Relaxed structures: C2/m Ga2O3(100) on Pnma NdBO3(011)

3 cells of Ga2O3(100) on 1 of NdBO3(011), with [001] along [100]; the film is strained by +4.4% and −1.9% in the plane and −1.2% along its normal. The learned potential PET-MAD placed the film on the substrate, for up to three pairs of terminations. DFT then relaxed up to 6 Å on each side of the interface, with the rest of the substrate held and the rest of the film rigid, and the same atoms of each slab alone.

The strained slab of C2/m Ga2O3(100) alone (48 Ga and 72 O atoms), relaxed in r2SCAN+rVV10:
120
Lattice="5.6952 0 0 0 9.5193 0 0 0 35.84" pbc="T T F"
O 5.531 0.178 7.136
O 5.531 3.352 7.137
O 5.531 6.525 7.136
O 2.288 0.178 7.157
O 2.288 3.351 7.157
O 2.288 6.524 7.157
Ga 1.059 1.765 7.38
Ga 1.059 4.938 7.38
Ga 1.059 8.111 7.38
Ga 3.914 0.178 8.038
Ga 3.914 3.351 8.038
Ga 3.914 6.524 8.038
O 3.93 1.764 9.038
O 3.93 4.937 9.038
O 3.93 8.11 9.038
O 1.04 1.766 9.26
O 1.04 4.939 9.26
O 1.04 8.112 9.26
Ga 1.07 0.18 10.203
Ga 1.07 3.353 10.203
Ga 1.07 6.526 10.203
Ga 3.807 1.765 10.981
Ga 3.807 4.938 10.981
Ga 3.807 8.111 10.981
O 2.666 0.179 11.06
O 2.666 3.352 11.06
O 2.666 6.525 11.06
O 5.193 0.175 11.159
O 5.193 3.349 11.159
O 5.193 6.522 11.159
O 4.035 1.778 12.951
O 4.035 4.951 12.951
O 4.035 8.124 12.951
Ga 5.446 0.151 13.103
O 0.905 1.74 13.066
Ga 5.446 3.325 13.103
O 0.905 4.913 13.066
Ga 5.446 6.498 13.103
O 0.905 8.086 13.066
Ga 2.489 1.762 13.973
Ga 2.489 4.935 13.973
Ga 2.489 8.108 13.973
O 2.525 0.176 14.949
O 2.525 3.349 14.949
O 2.525 6.523 14.949
O 5.286 0.167 15.023
O 5.286 3.34 15.023
O 5.286 6.513 15.023
Ga 5.319 1.754 16
Ga 5.319 4.927 16
Ga 5.319 8.101 16
Ga 2.362 0.191 16.869
O 1.208 1.776 16.907
Ga 2.362 3.364 16.869
O 1.208 4.949 16.907
Ga 2.362 6.537 16.869
O 1.208 8.122 16.907
O 3.771 1.74 17.02
O 3.771 4.913 17.02
O 3.771 8.086 17.02
O 2.606 0.191 18.822
O 2.606 3.364 18.822
O 2.606 6.537 18.822
O 5.171 0.154 18.937
O 5.171 3.327 18.937
O 5.171 6.5 18.937
Ga 4.017 1.738 18.974
Ga 4.017 4.911 18.974
Ga 4.017 8.084 18.974
Ga 1.06 0.176 19.844
Ga 1.06 3.349 19.844
Ga 1.06 6.522 19.844
O 1.095 1.763 20.82
O 1.095 4.936 20.82
O 1.095 8.109 20.82
O 3.856 1.754 20.894
O 3.856 4.927 20.894
O 3.856 8.1 20.894
Ga 3.889 0.168 21.871
Ga 3.889 3.341 21.871
Ga 3.889 6.514 21.871
Ga 0.932 1.777 22.74
Ga 0.932 4.95 22.74
Ga 0.932 8.123 22.74
O 5.474 0.189 22.778
O 5.474 3.362 22.778
O 5.474 6.535 22.778
O 2.342 0.153 22.891
O 2.342 3.326 22.891
O 2.342 6.499 22.891
O 1.183 1.754 24.681
O 1.183 4.927 24.681
O 1.183 8.1 24.681
O 3.709 1.749 24.775
O 3.709 4.922 24.775
O 3.709 8.095 24.775
Ga 2.569 0.164 24.87
Ga 2.569 3.337 24.87
Ga 2.569 6.51 24.87
Ga 5.305 1.75 25.632
Ga 5.305 4.923 25.632
Ga 5.305 8.097 25.632
O 5.335 0.164 26.576
O 5.335 3.337 26.576
O 5.335 6.51 26.576
O 2.446 0.163 26.812
O 2.446 3.336 26.812
O 2.446 6.509 26.812
Ga 2.459 1.749 27.814
Ga 2.459 4.922 27.814
Ga 2.459 8.095 27.814
Ga 5.313 0.165 28.458
Ga 5.313 3.338 28.458
Ga 5.313 6.511 28.458
O 0.839 1.75 28.711
O 4.086 1.752 28.695
O 0.839 4.923 28.711
O 4.086 4.925 28.695
O 0.839 8.096 28.711
O 4.086 8.098 28.695
